Relaxed point defects in Rb2BaPt2C8N8 (P4/mmm)

Each is one defect in a periodic cell, named by the atoms that it adds and removes. Nearby atoms may have rearranged, and its site needn't be the most stable one. Unless it was free, the lattice is the bulk crystal's, which may come from another functional.

One interstitial H atom (Ba3C24HN24Pt6Rb6, charge +1), loosely relaxed in r2SCAN:
64
Lattice="0 7.8189 6.9638 7.8189 0 6.9638 7.8189 7.8189 -6.9638" pbc="T T T"
N 6.146 6.124 -5.368
C 2.505 2.497 -1.699
Pt 3.903 3.893 -1.687
C 5.302 5.289 -1.673
N 6.13 6.113 -1.672
N 9.503 6.126 -1.729
N 6.142 9.487 -1.726
N 9.507 9.49 -1.608
C 10.33 10.317 -1.561
Ba 7.796 7.781 -0.002
C 10.341 5.303 1.547
C 5.316 10.327 1.547
N 9.519 6.13 1.591
N 6.144 9.505 1.589
N 1.697 1.681 1.666
C 2.521 2.509 1.677
C 5.313 2.509 1.692
Pt 3.918 3.909 1.705
C 2.517 5.303 1.689
C 5.315 5.307 1.704
N 6.142 6.132 1.699
N 9.503 9.482 1.702
N 13.965 9.491 1.722
C 10.329 10.305 1.702
C 13.137 10.311 1.709
Pt 11.736 11.717 1.708
C 10.33 13.12 1.703
N 9.51 13.95 1.709
Rb 3.92 0.073 3.491
Rb 0.087 3.904 3.491
Rb 7.824 3.902 3.48
Rb 11.724 7.719 3.464
Rb 3.909 7.815 3.477
Rb 7.736 11.707 3.464
H 11.734 11.717 3.46
N 9.507 9.493 5.245
C 10.332 10.317 5.234
C 13.139 10.314 5.231
Pt 11.736 11.719 5.218
C 10.33 13.124 5.228
C 13.141 13.126 5.241
C 10.327 5.292 5.281
N 1.686 6.115 5.347
N 6.129 6.124 5.346
N 9.506 6.123 5.286
N 6.134 9.499 5.287
C 5.301 10.318 5.281
N 13.964 13.951 5.258
N 6.128 1.674 5.358
C 5.306 2.503 5.402
Pt 3.908 3.897 5.429
C 2.513 5.293 5.396
C 5.306 5.298 5.391
Ba 0.034 7.837 6.96
Ba 7.82 7.811 6.962
C 10.341 10.329 8.522
Pt 11.74 11.727 8.501
C 13.138 13.12 8.512
N 9.505 6.125 8.641
N 6.134 9.496 8.646
N 9.514 9.506 8.569
C 5.321 5.3 8.672
N 6.143 6.126 8.68
N 9.497 9.49 12.225

One interstitial H atom (Ba3C24HN24Pt6Rb6, charge -1), loosely relaxed in r2SCAN:
64
Lattice="0 7.8189 6.9638 7.8189 0 6.9638 7.8189 7.8189 -6.9638" pbc="T T T"
N 6.112 6.105 -5.323
C 2.495 2.491 -1.672
C 5.303 5.276 -1.67
N 6.137 6.098 -1.687
N 9.52 6.128 -1.681
N 6.125 9.481 -1.688
N 9.482 9.48 -1.662
Pt 3.897 3.884 -1.645
C 10.314 10.303 -1.627
Ba 7.802 7.785 -0.027
Ba 7.814 15.613 -0.012
N 1.682 1.653 1.615
C 2.507 2.482 1.584
C 5.302 2.488 1.588
Pt 3.902 3.882 1.639
C 2.501 5.277 1.588
C 5.297 5.285 1.59
N 6.122 6.115 1.623
N 6.118 9.473 1.647
N 9.504 9.479 1.642
C 10.33 10.308 1.628
C 13.125 10.313 1.633
Pt 11.725 11.701 1.615
C 10.33 13.098 1.635
C 10.312 5.268 1.676
N 9.483 6.092 1.652
N 13.956 9.489 1.65
C 5.291 10.299 1.674
N 9.502 13.926 1.658
Rb 0.023 3.882 3.445
H 3.901 3.882 3.462
Rb 7.777 3.878 3.486
Rb 3.896 7.756 3.487
Rb 11.725 7.795 3.46
Rb 7.812 11.708 3.461
C 13.12 10.311 5.25
Pt 11.726 11.709 5.233
C 13.128 13.099 5.245
N 6.111 1.64 5.314
C 5.289 2.473 5.341
Pt 3.899 3.879 5.28
C 2.505 5.28 5.345
C 5.302 5.269 5.349
C 10.328 5.287 5.288
N 1.683 6.113 5.32
N 6.134 6.093 5.32
N 9.507 6.121 5.269
N 6.105 9.463 5.269
N 9.494 9.496 5.279
C 5.285 10.299 5.289
C 10.325 10.319 5.252
C 10.34 13.113 5.253
N 13.96 13.921 5.27
Ba 7.817 7.799 6.939
C 5.298 5.285 8.6
N 6.123 6.115 8.613
N 9.489 6.1 8.581
N 6.128 9.479 8.581
N 9.496 9.464 8.621
C 10.319 10.294 8.643
C 13.106 13.095 8.631
Pt 11.714 11.695 8.67
Rb 3.902 7.82 10.409
N 9.483 9.485 12.242

One interstitial H atom (Ba3C24HN24Pt6Rb6, atomic moments summing to 0.6 μB), loosely relaxed in r2SCAN:
64
Lattice="0 7.8189 6.9638 7.8189 0 6.9638 7.8189 7.8189 -6.9638" pbc="T T T"
N 6.117 6.109 -5.306
N 6.134 6.096 -1.669
N 9.512 6.123 -1.689
N 6.123 9.476 -1.694
N 9.481 9.48 -1.696
C 10.311 10.302 -1.675
C 2.497 2.492 -1.64
Pt 3.9 3.884 -1.601
C 5.303 5.275 -1.644
Ba 7.809 7.792 -0.02
N 1.678 1.649 1.646
C 2.502 2.477 1.632
C 5.306 2.483 1.639
C 2.497 5.28 1.637
C 5.3 5.286 1.639
N 9.503 9.479 1.626
N 13.953 9.488 1.628
C 10.328 10.306 1.604
C 13.122 10.311 1.604
Pt 11.724 11.705 1.565
C 10.325 13.1 1.605
N 9.5 13.927 1.632
Pt 3.901 3.881 1.674
C 10.316 5.274 1.669
N 6.123 6.115 1.658
N 9.485 6.097 1.653
N 6.122 9.477 1.652
C 5.297 10.304 1.669
Rb 15.609 11.7 3.444
Rb 11.721 15.59 3.448
H 3.901 3.881 3.468
Rb 7.832 3.881 3.482
Rb 3.9 7.811 3.482
Rb 11.723 7.794 3.459
Rb 7.811 11.708 3.46
C 10.319 10.312 5.248
Pt 11.722 11.704 5.241
N 6.113 1.639 5.278
C 5.294 2.471 5.295
Pt 3.899 3.879 5.256
C 2.502 5.285 5.296
C 5.306 5.275 5.302
C 10.33 5.287 5.32
N 1.679 6.114 5.28
N 6.137 6.097 5.288
N 9.507 6.117 5.295
N 6.107 9.463 5.299
N 9.488 9.49 5.265
C 5.289 10.298 5.323
C 13.116 10.303 5.251
C 10.331 13.108 5.253
C 13.124 13.095 5.254
N 13.955 13.917 5.272
Ba 7.822 7.804 6.941
Ba 15.619 15.6 6.951
C 5.3 5.286 8.567
N 6.124 6.115 8.59
N 9.488 6.104 8.618
N 6.134 9.478 8.62
N 9.5 9.47 8.617
C 10.324 10.3 8.63
C 13.111 13.099 8.635
Pt 11.717 11.7 8.651
N 9.486 9.488 12.265
